Relaxed structures from a DFT study of Y on Mo's site beside a vacancy of S in free-standing monolayer 2H-MoS2

They can include metastable forms and reference structures, such as a clean host or a free molecule. Learned potentials proposed many of the starting structures, and made any amorphous part.

A slab (Mo35S71Y, charge +1, net moment 6 μB), relaxed in r2SCAN+rVV10:
107
Lattice="19.0338 0 0 -9.5169 16.4837 0 0 0 19" pbc="T T F"
S -1.621 4.737 7.769
S 1.62 4.737 7.769
S 3.281 1.754 7.851
S 6.387 1.827 7.93
S 9.517 1.834 7.945
S 12.646 1.827 7.931
S 15.752 1.754 7.851
S -0.001 1.967 7.874
S 4.8 4.588 7.899
S 7.947 4.586 7.944
S 11.086 4.586 7.944
S 14.233 4.588 7.899
S 6.366 7.343 7.945
S 12.667 7.344 7.945
S -3.208 7.383 7.896
S 0 7.424 7.871
S 3.208 7.383 7.895
S -1.593 10.105 7.925
S 1.592 10.105 7.925
S 0 12.823 7.944
S -1.565 15.558 7.944
S 1.564 15.558 7.944
S 9.517 7.339 7.964
S -4.768 10.086 7.953
S 4.767 10.086 7.953
S 7.944 10.087 7.988
S 11.089 10.087 7.988
S -6.328 12.797 7.992
S -3.16 12.811 7.956
S 3.159 12.811 7.956
S 6.327 12.797 7.992
S -7.868 15.518 8.049
S -4.689 15.52 7.95
S 4.689 15.52 7.95
S 7.868 15.518 8.049
S 9.516 12.851 8.056
Mo 1.723 2.87 9.215
Mo 17.31 2.871 9.217
Mo -3.183 5.529 9.416
Mo 3.183 5.529 9.415
Mo 0 5.57 9.367
Mo 9.517 0.002 9.506
Mo 4.777 2.747 9.453
Mo 14.256 2.747 9.453
Mo 7.939 2.752 9.502
Mo 11.094 2.752 9.502
Mo 6.35 5.5 9.486
Mo 9.517 5.502 9.511
Mo 12.682 5.5 9.487
Mo -4.765 8.25 9.493
Mo 4.764 8.25 9.493
Mo 7.932 8.243 9.526
Mo 11.101 8.243 9.526
Mo -1.597 8.261 9.457
Mo 1.596 8.261 9.457
Mo -6.332 10.969 9.54
Mo -3.165 10.984 9.509
Mo 0 10.992 9.494
Mo 3.164 10.984 9.509
Mo 6.331 10.969 9.54
Mo -4.72 13.713 9.534
Mo -1.574 13.73 9.51
Mo 1.573 13.73 9.51
Mo 4.72 13.713 9.534
Mo -6.231 16.431 9.514
Mo 6.231 16.431 9.515
Mo -3.133 16.481 9.501
Mo 3.132 16.481 9.501
Mo 9.517 10.989 9.567
Mo -7.852 13.682 9.601
Mo 7.851 13.683 9.601
Y 0 0.169 9.829
S 3.077 1.848 10.949
S -1.557 4.565 10.9
S 1.557 4.565 10.899
S 6.336 1.847 11.044
S 12.697 1.847 11.044
S 15.955 1.848 10.95
S 4.736 4.581 11.003
S 14.297 4.581 11.004
S -3.165 7.316 11.016
S 0 7.329 10.983
S 3.164 7.316 11.016
S -1.577 10.058 11.049
S 1.577 10.058 11.049
S 9.516 1.838 11.064
S 7.925 4.584 11.058
S 11.108 4.584 11.058
S 6.334 7.316 11.06
S 9.517 7.32 11.08
S 12.699 7.316 11.06
S -4.735 10.049 11.076
S 4.735 10.049 11.076
S 7.922 10.056 11.103
S 11.111 10.056 11.103
S -6.269 12.76 11.123
S -3.137 12.8 11.081
S 0 12.808 11.067
S 3.136 12.8 11.081
S 6.268 12.761 11.123
S 9.516 12.822 11.13
S -4.668 15.556 11.081
S -1.566 15.566 11.068
S 1.565 15.566 11.068
S 4.667 15.556 11.081
S -7.693 15.468 11.231
S 7.692 15.468 11.231

A slab (Mo35S71Y, charge +1, net moment 2 μB), relaxed in HSE06:
107
Lattice="18.902 0 0 -9.451 16.3696 0 0 0 19" pbc="T T F"
S -1.635 4.654 7.806
S 1.636 4.654 7.805
S 3.181 1.803 7.909
S 15.722 1.802 7.91
S 0.001 1.98 7.882
S 4.753 4.552 7.937
S 14.148 4.552 7.938
S -3.178 7.311 7.915
S 0 7.329 7.887
S 3.177 7.311 7.915
S -1.579 10.023 7.923
S 1.578 10.023 7.924
S 0 12.738 7.939
S -1.557 15.463 7.949
S 1.558 15.464 7.949
S 6.314 1.83 7.954
S 9.451 1.832 7.962
S 12.588 1.831 7.955
S 7.885 4.554 7.962
S 11.017 4.554 7.962
S 6.317 7.282 7.956
S 9.451 7.279 7.971
S 12.584 7.282 7.956
S -4.727 10.003 7.951
S 4.727 10.003 7.952
S 7.885 10.007 7.983
S 11.016 10.007 7.982
S -6.271 12.699 7.985
S -3.135 12.726 7.95
S 3.135 12.726 7.951
S 6.271 12.698 7.986
S 9.451 12.757 8.042
S -7.786 15.404 8.038
S -4.661 15.435 7.959
S 4.661 15.436 7.959
S 7.785 15.404 8.038
Mo -1.604 2.904 9.328
Mo 1.604 2.904 9.327
Mo 0 5.476 9.391
Mo 6.336 0.006 9.504
Mo 9.451 0.006 9.505
Mo 12.566 0.006 9.505
Mo 4.718 2.734 9.486
Mo 7.876 2.737 9.511
Mo 11.026 2.737 9.512
Mo 14.184 2.735 9.487
Mo -3.159 5.491 9.456
Mo 3.159 5.49 9.456
Mo 6.303 5.463 9.502
Mo 9.451 5.461 9.517
Mo 12.598 5.464 9.502
Mo -4.727 8.187 9.494
Mo -1.58 8.198 9.457
Mo 1.579 8.198 9.457
Mo 4.727 8.186 9.494
Mo 7.876 8.183 9.521
Mo 11.025 8.183 9.521
Mo -6.282 10.885 9.524
Mo -3.139 10.907 9.495
Mo 0 10.914 9.48
Mo 3.138 10.907 9.495
Mo 6.282 10.885 9.524
Mo 9.451 10.91 9.548
Mo -4.684 13.622 9.52
Mo -1.563 13.639 9.498
Mo 1.563 13.639 9.499
Mo 4.683 13.622 9.521
Mo -6.203 16.332 9.516
Mo 6.203 16.332 9.516
Mo -7.792 13.583 9.577
Mo 7.792 13.583 9.577
Y -0.001 0.136 9.783
S 3.027 1.852 10.97
S 15.875 1.852 10.971
S -1.543 4.578 10.967
S 1.543 4.578 10.967
S 4.708 4.557 11.026
S 14.193 4.558 11.027
S -3.138 7.285 11.022
S 0 7.266 10.98
S 3.138 7.284 11.022
S -1.563 9.991 11.029
S 1.562 9.991 11.029
S 0 12.72 11.044
S 6.289 1.833 11.05
S 9.451 1.826 11.058
S 12.614 1.833 11.05
S 7.871 4.553 11.061
S 11.031 4.553 11.061
S 6.291 7.273 11.057
S 9.451 7.272 11.07
S 12.61 7.273 11.057
S -4.698 9.983 11.057
S 4.697 9.982 11.057
S 7.866 9.988 11.081
S 11.036 9.989 11.081
S -6.22 12.666 11.093
S -3.113 12.713 11.059
S 3.113 12.713 11.059
S 6.22 12.666 11.093
S 9.451 12.727 11.098
S -4.638 15.451 11.067
S -1.555 15.458 11.055
S 1.555 15.458 11.055
S 4.638 15.451 11.068
S -7.633 15.347 11.194
S 7.633 15.346 11.195

A slab (Mo35S71Y, charge +1, net moment 4 μB), relaxed in HSE06:
107
Lattice="18.902 0 0 -9.451 16.3696 0 0 0 19" pbc="T T F"
S -1.633 4.652 7.804
S 1.634 4.652 7.806
S 3.173 1.794 7.914
S 6.31 1.832 7.948
S 12.591 1.832 7.947
S 15.728 1.793 7.912
S 0 1.974 7.887
S 4.75 4.554 7.933
S 14.152 4.554 7.931
S -3.177 7.309 7.913
S 0 7.328 7.886
S 3.177 7.309 7.914
S -4.728 10.003 7.947
S -1.578 10.022 7.92
S 1.578 10.022 7.92
S 4.728 10.003 7.948
S -3.136 12.725 7.946
S 0 12.737 7.933
S 3.136 12.725 7.946
S -4.662 15.433 7.949
S 4.662 15.433 7.948
S -1.559 15.463 7.942
S 1.558 15.463 7.942
S 9.45 1.832 7.953
S 7.883 4.554 7.957
S 11.018 4.554 7.956
S 6.316 7.281 7.953
S 9.451 7.279 7.966
S 12.586 7.281 7.951
S 7.885 10.005 7.978
S 11.016 10.005 7.978
S -6.271 12.698 7.974
S 6.271 12.698 7.974
S 9.451 12.754 8.036
S -7.779 15.396 8.015
S 7.78 15.396 8.015
Mo -1.595 2.912 9.335
Mo 1.594 2.912 9.336
Mo 0 5.478 9.393
Mo 6.333 0.004 9.497
Mo 9.451 0.007 9.497
Mo 12.569 0.004 9.495
Mo 4.716 2.738 9.481
Mo 7.876 2.736 9.504
Mo 11.025 2.736 9.503
Mo 14.186 2.738 9.479
Mo -3.159 5.488 9.454
Mo 3.158 5.489 9.456
Mo 6.302 5.462 9.498
Mo 9.451 5.46 9.511
Mo 12.6 5.462 9.497
Mo -4.727 8.187 9.49
Mo -1.579 8.198 9.455
Mo 1.579 8.198 9.455
Mo 4.727 8.187 9.491
Mo 7.876 8.182 9.517
Mo 11.026 8.182 9.516
Mo -6.283 10.888 9.519
Mo -3.139 10.906 9.49
Mo 0 10.914 9.476
Mo 3.139 10.906 9.491
Mo 6.283 10.888 9.52
Mo 9.451 10.906 9.542
Mo -4.687 13.622 9.514
Mo -1.563 13.639 9.492
Mo 1.563 13.64 9.492
Mo 4.687 13.622 9.514
Mo -6.194 16.328 9.511
Mo 6.194 16.328 9.509
Mo -7.786 13.575 9.569
Mo 7.787 13.575 9.569
Y 0.001 0.101 9.758
S 3.033 1.843 10.964
S 6.287 1.833 11.042
S 12.615 1.833 11.041
S 15.868 1.843 10.962
S -1.542 4.58 10.975
S 1.541 4.581 10.976
S 4.708 4.557 11.025
S 14.194 4.557 11.024
S -3.139 7.285 11.018
S 0 7.27 10.98
S 3.138 7.285 11.02
S -1.563 9.992 11.026
S 1.563 9.993 11.026
S 0 12.722 11.039
S -1.555 15.459 11.047
S 1.556 15.459 11.046
S 9.451 1.825 11.051
S 7.872 4.551 11.054
S 11.031 4.551 11.053
S 6.291 7.272 11.054
S 9.451 7.27 11.065
S 12.611 7.272 11.052
S -4.699 9.984 11.052
S 4.699 9.984 11.053
S 7.867 9.988 11.077
S 11.035 9.988 11.076
S -6.221 12.668 11.092
S -3.114 12.714 11.052
S 3.114 12.714 11.052
S 6.222 12.669 11.092
S 9.451 12.73 11.089
S -4.638 15.449 11.064
S 4.638 15.449 11.063
S -7.632 15.345 11.196
S 7.633 15.346 11.195

A slab (Mo35S71Y, charge +1), relaxed in HSE06:
107
Lattice="18.902 0 0 -9.451 16.3696 0 0 0 19" pbc="T T F"
S 1.621 4.726 7.726
S -1.631 4.66 7.77
S 3.159 1.724 7.88
S 6.292 1.829 7.942
S 15.722 1.786 7.91
S 0.004 1.917 7.854
S 4.747 4.536 7.912
S 14.142 4.546 7.927
S -3.182 7.317 7.898
S 3.185 7.335 7.899
S -0.004 7.371 7.853
S -1.578 10.04 7.915
S 1.591 10.047 7.919
S 0.011 12.749 7.941
S -4.651 15.399 7.947
S -1.554 15.464 7.949
S 9.444 1.831 7.961
S 12.587 1.825 7.957
S 7.876 4.548 7.961
S 11.009 4.549 7.963
S 6.316 7.281 7.961
S 9.444 7.276 7.981
S 12.576 7.278 7.956
S -4.733 10.004 7.955
S 4.744 10.022 7.967
S 7.886 10.009 8.011
S 11.007 10.004 8.006
S -6.291 12.7 8.015
S -3.134 12.722 7.955
S 3.159 12.743 7.968
S 6.308 12.727 8.032
S 4.702 15.444 7.991
S 1.572 15.469 7.957
S 9.454 12.753 8.092
S -7.817 15.407 8.129
S 7.883 15.45 8.149
Mo 1.544 2.957 9.185
Mo -1.591 2.896 9.293
Mo -0.009 5.511 9.344
Mo 4.671 2.721 9.45
Mo -3.156 5.488 9.429
Mo 3.147 5.489 9.417
Mo -1.58 8.209 9.437
Mo 1.579 8.212 9.438
Mo 6.323 0.001 9.496
Mo 9.452 0.009 9.506
Mo 12.577 0.011 9.516
Mo 7.857 2.73 9.507
Mo 11.021 2.735 9.513
Mo 14.187 2.735 9.481
Mo 6.285 5.45 9.496
Mo 9.442 5.453 9.52
Mo 12.597 5.457 9.498
Mo 4.727 8.191 9.495
Mo 7.871 8.174 9.537
Mo 11.022 8.172 9.532
Mo 14.175 8.181 9.488
Mo -6.28 10.876 9.541
Mo -3.137 10.904 9.495
Mo 0.004 10.923 9.476
Mo 3.147 10.918 9.504
Mo -4.678 13.611 9.534
Mo -1.559 13.64 9.499
Mo 1.572 13.647 9.507
Mo -6.174 16.272 9.515
Mo 6.292 10.893 9.554
Mo 9.448 10.898 9.585
Mo -7.801 13.557 9.64
Mo 4.701 13.633 9.551
Mo 7.823 13.602 9.641
Mo 6.236 16.352 9.559
Y 0.046 0.225 10.004
S 2.859 1.822 10.905
S -1.52 4.581 10.93
S 1.513 4.571 10.899
S 6.24 1.836 11.029
S 15.89 1.887 10.978
S 4.665 4.532 10.999
S 14.205 4.56 11.015
S -3.129 7.274 11.003
S -0.002 7.275 10.952
S 3.126 7.271 11.002
S -1.557 9.988 11.022
S 1.563 9.992 11.025
S 0.004 12.724 11.046
S 9.438 1.827 11.057
S 12.617 1.841 11.053
S 7.852 4.543 11.058
S 11.029 4.549 11.06
S 6.275 7.255 11.059
S 9.447 7.256 11.081
S 12.617 7.261 11.057
S -4.688 9.967 11.061
S 4.695 9.98 11.07
S 7.86 9.97 11.11
S 11.043 9.968 11.101
S -6.2 12.639 11.123
S -3.1 12.704 11.064
S 3.116 12.719 11.074
S 6.227 12.673 11.132
S -4.615 15.438 11.08
S -1.558 15.464 11.05
S 1.558 15.466 11.06
S 4.647 15.467 11.091
S 9.458 12.698 11.16
S -7.576 15.301 11.261
S 7.64 15.363 11.274

A slab (Mo35S71Y, net moment 3 μB), relaxed in HSE06:
107
Lattice="18.902 0 0 -9.451 16.3696 0 0 0 19" pbc="T T F"
S 0.004 1.94 7.807
S -1.618 4.661 7.781
S 1.624 4.659 7.784
S 3.169 1.785 7.899
S 15.736 1.779 7.905
S 4.748 4.548 7.93
S 14.157 4.548 7.929
S -3.174 7.313 7.91
S 3.176 7.313 7.911
S 0.002 7.352 7.869
S -1.58 10.033 7.923
S 1.581 10.034 7.924
S 0 12.744 7.942
S 6.306 1.827 7.951
S 9.45 1.83 7.964
S 12.595 1.825 7.953
S 11.02 4.55 7.965
S 7.882 4.551 7.965
S 6.315 7.28 7.962
S 9.451 7.277 7.979
S 12.587 7.279 7.96
S -4.73 10.005 7.958
S 4.73 10.006 7.96
S 7.886 10.006 7.995
S 11.016 10.005 7.994
S -6.279 12.704 7.993
S -3.14 12.73 7.956
S 3.139 12.73 7.958
S 6.28 12.706 7.996
S -7.814 15.402 8.043
S -4.674 15.433 7.956
S 4.671 15.43 7.961
S 7.806 15.408 8.046
S -1.561 15.464 7.951
S 1.56 15.464 7.953
S 9.45 12.754 8.056
Mo -1.549 2.895 9.284
Mo 1.549 2.889 9.279
Mo -3.147 5.483 9.44
Mo 0.002 5.497 9.365
Mo 3.147 5.484 9.442
Mo -1.577 8.204 9.449
Mo 1.578 8.205 9.45
Mo 6.326 0.003 9.502
Mo 9.45 0.006 9.506
Mo 12.573 0.002 9.505
Mo 4.701 2.733 9.471
Mo 7.87 2.733 9.511
Mo 11.031 2.733 9.511
Mo 14.2 2.733 9.472
Mo 6.296 5.457 9.501
Mo 9.451 5.455 9.52
Mo 12.607 5.456 9.5
Mo -4.722 8.184 9.495
Mo 4.723 8.184 9.496
Mo 7.875 8.179 9.529
Mo 11.028 8.178 9.528
Mo -6.283 10.887 9.533
Mo -3.14 10.91 9.498
Mo 0 10.919 9.481
Mo 3.14 10.91 9.5
Mo 6.283 10.888 9.535
Mo -4.691 13.624 9.525
Mo -1.565 13.642 9.501
Mo 1.564 13.642 9.503
Mo 4.689 13.623 9.529
Mo -6.213 16.338 9.511
Mo 6.208 16.33 9.518
Mo 9.451 10.904 9.56
Mo -7.795 13.584 9.588
Mo 7.797 13.585 9.592
Y 0.006 0.168 9.815
S 2.978 1.862 10.949
S 15.914 1.854 10.948
S -1.51 4.561 10.943
S 1.513 4.559 10.938
S 6.268 1.832 11.042
S 12.632 1.834 11.044
S 4.688 4.547 11.018
S 14.215 4.548 11.018
S -3.126 7.271 11.013
S 0.001 7.269 10.967
S 3.127 7.272 11.015
S -1.562 9.991 11.028
S 1.561 9.992 11.029
S -0.002 12.723 11.046
S 9.45 1.825 11.057
S 7.864 4.547 11.06
S 11.038 4.547 11.06
S 6.284 7.265 11.059
S 9.452 7.264 11.075
S 12.62 7.264 11.057
S -4.695 9.979 11.06
S 4.695 9.98 11.062
S 7.865 9.984 11.09
S 11.039 9.983 11.09
S -6.223 12.671 11.103
S -3.116 12.717 11.061
S 3.114 12.716 11.064
S 6.224 12.671 11.106
S 9.453 12.726 11.109
S -4.653 15.46 11.067
S -1.562 15.462 11.054
S 1.557 15.462 11.056
S 4.647 15.454 11.073
S -7.64 15.348 11.217
S 7.641 15.352 11.219

A slab (Mo35S71Y, net moment 1 μB), relaxed in HSE06:
107
Lattice="18.902 0 0 -9.451 16.3696 0 0 0 19" pbc="T T F"
S -0.001 1.961 7.815
S -1.618 4.679 7.79
S 1.621 4.671 7.796
S 3.186 1.783 7.898
S 15.721 1.771 7.903
S 4.752 4.553 7.936
S 14.155 4.553 7.936
S -3.175 7.32 7.924
S 3.176 7.317 7.923
S 0.001 7.351 7.888
S -1.58 10.032 7.94
S 1.579 10.03 7.939
S 6.317 1.823 7.956
S 9.453 1.829 7.97
S 12.59 1.824 7.957
S 7.887 4.553 7.971
S 11.021 4.553 7.972
S 6.318 7.283 7.971
S 9.453 7.281 7.989
S 12.588 7.284 7.973
S -4.729 10.008 7.974
S 4.729 10.005 7.972
S 7.888 10.009 8.007
S 11.018 10.01 8.008
S -6.276 12.702 8.009
S -3.137 12.727 7.97
S -0.001 12.739 7.956
S 3.136 12.724 7.969
S 6.276 12.7 8.006
S -4.666 15.43 7.972
S 4.659 15.423 7.965
S -1.557 15.46 7.961
S 1.557 15.459 7.96
S 9.448 12.758 8.068
S -7.806 15.402 8.06
S 7.792 15.399 8.051
Mo -1.572 2.896 9.28
Mo 1.585 2.881 9.285
Mo -3.151 5.488 9.449
Mo 0.001 5.496 9.382
Mo 3.154 5.487 9.449
Mo 6.336 0.004 9.511
Mo 9.451 0.005 9.514
Mo 12.568 0 9.511
Mo 4.714 2.731 9.476
Mo 7.876 2.734 9.516
Mo 11.03 2.733 9.517
Mo 14.195 2.732 9.475
Mo 6.301 5.459 9.508
Mo 9.453 5.457 9.528
Mo 12.606 5.458 9.509
Mo -4.723 8.187 9.51
Mo -1.577 8.204 9.467
Mo 1.579 8.203 9.466
Mo 4.725 8.185 9.508
Mo 7.876 8.181 9.539
Mo 11.028 8.182 9.541
Mo -6.282 10.889 9.549
Mo -3.138 10.91 9.515
Mo 0 10.917 9.497
Mo 3.139 10.908 9.513
Mo 6.282 10.887 9.546
Mo -4.685 13.622 9.539
Mo -1.563 13.641 9.515
Mo 1.562 13.64 9.514
Mo 4.684 13.62 9.537
Mo -6.211 16.337 9.524
Mo 6.194 16.325 9.521
Mo 9.453 10.909 9.573
Mo -7.794 13.593 9.6
Mo 7.792 13.581 9.6
Y -0.013 0.186 9.797
S -1.52 4.555 10.948
S 1.524 4.552 10.944
S 12.63 1.834 11.049
S 15.902 1.848 10.951
S 3.013 1.861 10.958
S 4.696 4.548 11.024
S 14.213 4.547 11.025
S -3.129 7.271 11.028
S 0.002 7.266 10.984
S 3.131 7.27 11.027
S -1.561 9.991 11.046
S 1.562 9.99 11.045
S 6.279 1.834 11.05
S 9.453 1.826 11.064
S 7.868 4.548 11.067
S 11.038 4.547 11.067
S 6.287 7.264 11.068
S 9.452 7.265 11.085
S 12.618 7.264 11.069
S -4.695 9.981 11.077
S 4.696 9.978 11.074
S 7.866 9.985 11.102
S 11.038 9.986 11.104
S -6.222 12.676 11.117
S -3.113 12.717 11.077
S 0 12.723 11.061
S 3.112 12.714 11.075
S 6.22 12.669 11.116
S 9.448 12.734 11.121
S -4.644 15.459 11.075
S -1.557 15.462 11.066
S 1.557 15.461 11.065
S 4.639 15.452 11.08
S -7.646 15.368 11.208
S 7.635 15.355 11.21

A slab (Mo35S71Y, charge -1, net moment 2 μB), relaxed in r2SCAN+rVV10:
107
Lattice="19.0338 0 0 -9.5169 16.4837 0 0 0 19" pbc="T T F"
S 0 2.001 7.787
S -1.629 4.707 7.815
S 1.629 4.706 7.816
S 3.169 1.802 7.928
S 15.864 1.801 7.927
S -3.196 7.368 7.948
S 0 7.415 7.903
S 3.195 7.368 7.948
S 6.345 1.838 7.984
S 9.516 1.841 8
S 12.688 1.838 7.983
S 4.772 4.578 7.965
S 7.934 4.58 8.002
S 11.099 4.58 8.002
S 14.261 4.579 7.964
S 6.355 7.328 7.997
S 9.516 7.323 8.014
S 12.678 7.328 7.997
S -4.761 10.077 7.991
S -1.591 10.107 7.96
S 1.591 10.107 7.96
S 4.76 10.076 7.991
S 7.935 10.069 8.024
S 11.098 10.069 8.024
S -6.333 12.792 8.023
S -3.162 12.818 7.988
S 0 12.833 7.978
S 3.161 12.817 7.987
S 6.333 12.792 8.023
S -7.845 15.505 8.022
S -4.701 15.536 7.982
S 4.7 15.536 7.981
S 7.845 15.504 8.021
S -1.572 15.571 7.986
S 1.571 15.571 7.986
S 9.517 12.818 8.053
Mo -1.539 2.925 9.318
Mo 1.538 2.925 9.32
Mo 0 5.55 9.405
Mo 6.367 0.002 9.541
Mo 9.517 0.004 9.549
Mo 12.666 0.002 9.54
Mo 4.724 2.746 9.508
Mo 14.309 2.746 9.507
Mo -3.166 5.525 9.483
Mo 3.165 5.525 9.484
Mo 6.334 5.492 9.544
Mo 12.699 5.492 9.544
Mo -4.754 8.245 9.539
Mo 4.753 8.245 9.54
Mo -1.588 8.267 9.495
Mo 1.588 8.267 9.495
Mo -3.163 10.989 9.541
Mo 0 10.999 9.525
Mo 3.163 10.989 9.541
Mo -1.577 13.737 9.544
Mo 1.577 13.737 9.544
Mo -6.273 16.433 9.531
Mo 6.272 16.432 9.529
Mo 7.921 2.749 9.553
Mo 11.112 2.749 9.553
Mo 9.517 5.49 9.563
Mo 7.928 8.232 9.569
Mo 11.105 8.232 9.569
Mo -6.325 10.965 9.57
Mo 6.324 10.965 9.57
Mo 9.517 10.979 9.59
Mo -7.9 13.684 9.604
Mo -4.726 13.72 9.559
Mo 4.725 13.72 9.558
Mo 7.899 13.684 9.604
Y 0 0.162 9.724
S 2.979 1.864 10.974
S 16.054 1.864 10.972
S -1.514 4.595 10.991
S 1.513 4.596 10.991
S 0 7.328 11.02
S 6.302 1.842 11.09
S 9.517 1.836 11.107
S 12.732 1.842 11.09
S 4.713 4.572 11.067
S 7.916 4.576 11.109
S 11.118 4.576 11.109
S 14.32 4.571 11.066
S -3.148 7.325 11.066
S 3.147 7.325 11.066
S 6.325 7.315 11.108
S 9.517 7.315 11.124
S 12.708 7.315 11.107
S -4.731 10.056 11.111
S -1.575 10.067 11.08
S 1.574 10.067 11.08
S 4.731 10.056 11.111
S 7.918 10.056 11.132
S 11.115 10.056 11.132
S -6.295 12.776 11.132
S -3.146 12.809 11.11
S 0 12.816 11.097
S 3.146 12.809 11.109
S 6.294 12.777 11.131
S 9.516 12.806 11.15
S -4.699 15.564 11.104
S -1.576 15.57 11.103
S 1.576 15.57 11.103
S 4.698 15.564 11.103
S -7.737 15.487 11.213
S 7.736 15.486 11.213

A slab (Mo35S71Y, charge -1), relaxed in r2SCAN+rVV10:
107
Lattice="19.0338 0 0 -9.5169 16.4837 0 0 0 19" pbc="T T F"
S 0 2.05 7.831
S 3.2 1.819 7.933
S 15.833 1.819 7.934
S -1.64 4.708 7.871
S 1.64 4.708 7.871
S 6.361 1.84 8.005
S 9.517 1.843 8.027
S 12.673 1.84 8.006
S 4.778 4.593 8
S 7.937 4.589 8.033
S 11.097 4.589 8.033
S 14.256 4.593 8
S 6.355 7.335 8.037
S 12.679 7.335 8.037
S -3.193 7.367 7.994
S 0 7.403 7.955
S 3.193 7.367 7.994
S -4.752 10.068 8.032
S -1.588 10.097 8.005
S 1.587 10.097 8.005
S 4.752 10.068 8.032
S -6.3 12.767 8.043
S -3.15 12.809 8.02
S 0 12.823 8.014
S 3.15 12.809 8.02
S 6.3 12.767 8.043
S -7.806 15.465 8.023
S -4.681 15.538 8.002
S 4.681 15.538 8.002
S 7.806 15.465 8.023
S -1.563 15.564 8.011
S 1.563 15.564 8.011
S 9.517 7.331 8.052
S 7.935 10.072 8.06
S 11.099 10.072 8.06
S 9.517 12.826 8.08
Mo -1.57 2.894 9.347
Mo 1.57 2.894 9.347
Mo 4.741 2.75 9.53
Mo 14.292 2.75 9.531
Mo -3.171 5.527 9.53
Mo 0 5.537 9.455
Mo 3.17 5.527 9.53
Mo -1.587 8.26 9.545
Mo 1.587 8.26 9.545
Mo -6.264 16.461 9.533
Mo 6.264 16.461 9.533
Mo 6.382 0.003 9.562
Mo 9.517 0.003 9.576
Mo 12.652 0.003 9.562
Y 0 0.145 9.621
Mo 7.926 2.753 9.58
Mo 11.107 2.753 9.58
Mo 6.341 5.498 9.58
Mo 9.517 5.496 9.598
Mo 12.693 5.498 9.581
Mo -4.752 8.242 9.584
Mo 4.752 8.242 9.584
Mo 7.929 8.24 9.608
Mo 11.104 8.24 9.608
Mo -6.319 10.96 9.606
Mo -3.158 10.986 9.582
Mo 0 10.994 9.569
Mo 3.158 10.986 9.582
Mo 6.319 10.96 9.606
Mo 9.517 10.991 9.619
Mo -7.856 13.686 9.608
Mo -4.715 13.718 9.582
Mo -1.574 13.735 9.576
Mo 1.573 13.735 9.576
Mo 4.714 13.718 9.583
Mo 7.856 13.686 9.609
S 3.02 1.873 11
S 16.014 1.873 11
S -1.525 4.572 11.023
S 1.525 4.572 11.023
S 6.314 1.841 11.114
S 9.517 1.837 11.134
S 12.72 1.841 11.115
S 4.726 4.569 11.102
S 7.92 4.577 11.143
S 11.114 4.577 11.143
S 14.307 4.569 11.102
S -3.15 7.321 11.116
S 0 7.314 11.07
S 3.15 7.321 11.116
S 6.33 7.317 11.149
S 12.703 7.317 11.149
S -1.573 10.065 11.126
S 1.573 10.065 11.126
S -3.143 12.814 11.143
S 0 12.817 11.134
S 3.142 12.814 11.143
S -4.698 15.577 11.113
S -1.573 15.571 11.133
S 1.573 15.571 11.133
S 4.698 15.576 11.114
S 9.517 7.319 11.162
S -4.729 10.056 11.153
S 4.728 10.056 11.153
S 7.923 10.068 11.167
S 11.111 10.068 11.167
S -6.28 12.778 11.158
S 6.279 12.778 11.158
S 9.517 12.843 11.152
S -7.744 15.506 11.169
S 7.744 15.506 11.169

A slab (Mo35S71Y, charge -1, net moment 4 μB), relaxed in r2SCAN+rVV10:
107
Lattice="19.0338 0 0 -9.5169 16.4837 0 0 0 19" pbc="T T F"
S -1.624 4.726 7.783
S 1.622 4.727 7.782
S 3.24 1.778 7.866
S 6.369 1.83 7.939
S 12.664 1.83 7.941
S 15.793 1.778 7.869
S -0.002 1.975 7.85
S 4.783 4.584 7.919
S 14.249 4.584 7.92
S -3.197 7.379 7.911
S -0.001 7.399 7.888
S 3.196 7.38 7.91
S -1.589 10.101 7.935
S 1.588 10.101 7.935
S 0 12.825 7.949
S -1.568 15.561 7.949
S 9.516 1.835 7.956
S 7.939 4.583 7.954
S 11.093 4.583 7.955
S 6.358 7.339 7.955
S 9.516 7.335 7.971
S 12.674 7.339 7.956
S -4.762 10.084 7.96
S 4.761 10.084 7.96
S 7.938 10.085 7.992
S 11.094 10.085 7.992
S -6.337 12.802 8.001
S -3.16 12.813 7.958
S 3.159 12.814 7.959
S 6.335 12.803 8.002
S 9.516 12.842 8.042
S -7.86 15.523 8.033
S -4.695 15.529 7.954
S 4.695 15.53 7.957
S 7.857 15.523 8.034
S 1.567 15.561 7.95
Mo 1.672 2.894 9.261
Mo 17.359 2.894 9.264
Mo -3.178 5.537 9.438
Mo -0.001 5.537 9.391
Mo 3.177 5.537 9.437
Mo 6.38 -0.001 9.506
Mo 9.516 0 9.511
Mo 12.652 -0.001 9.507
Mo 4.758 2.739 9.466
Mo 14.274 2.739 9.468
Mo 7.931 2.75 9.509
Mo 11.101 2.751 9.51
Mo 6.344 5.498 9.497
Mo 9.516 5.497 9.517
Mo 12.688 5.498 9.498
Mo -4.758 8.249 9.503
Mo 4.757 8.25 9.503
Mo 7.93 8.242 9.529
Mo 11.102 8.242 9.529
Mo -1.59 8.263 9.47
Mo 1.589 8.263 9.47
Mo -6.326 10.97 9.54
Mo -3.162 10.987 9.513
Mo -0.001 10.994 9.5
Mo 3.161 10.987 9.514
Mo 6.325 10.97 9.541
Mo -4.719 13.717 9.533
Mo -1.575 13.732 9.513
Mo 1.574 13.732 9.514
Mo 4.718 13.717 9.534
Mo -6.255 16.435 9.511
Mo 6.254 16.437 9.514
Mo 9.516 10.99 9.564
Mo -7.89 13.695 9.595
Mo 7.888 13.696 9.595
Y 0 0.172 9.784
S -1.562 4.576 10.939
S 1.561 4.575 10.937
S 3.052 1.852 10.963
S 15.979 1.853 10.966
S 4.728 4.578 11.015
S 14.304 4.579 11.016
S -3.159 7.325 11.033
S -0.001 7.318 10.998
S 3.157 7.324 11.032
S 6.326 1.843 11.052
S 9.516 1.836 11.067
S 12.706 1.843 11.054
S 7.921 4.581 11.064
S 11.111 4.581 11.065
S 6.331 7.317 11.065
S 9.516 7.319 11.082
S 12.701 7.317 11.066
S -4.734 10.055 11.08
S -1.576 10.063 11.056
S 1.574 10.062 11.056
S 4.732 10.055 11.08
S 7.919 10.059 11.1
S 11.113 10.059 11.1
S -6.284 12.773 11.11
S -3.14 12.805 11.082
S -0.001 12.812 11.069
S 3.139 12.805 11.083
S 6.283 12.773 11.11
S 9.516 12.812 11.132
S -4.68 15.56 11.077
S -1.57 15.567 11.07
S 1.568 15.567 11.071
S 4.678 15.56 11.078
S -7.707 15.482 11.217
S 7.707 15.483 11.218
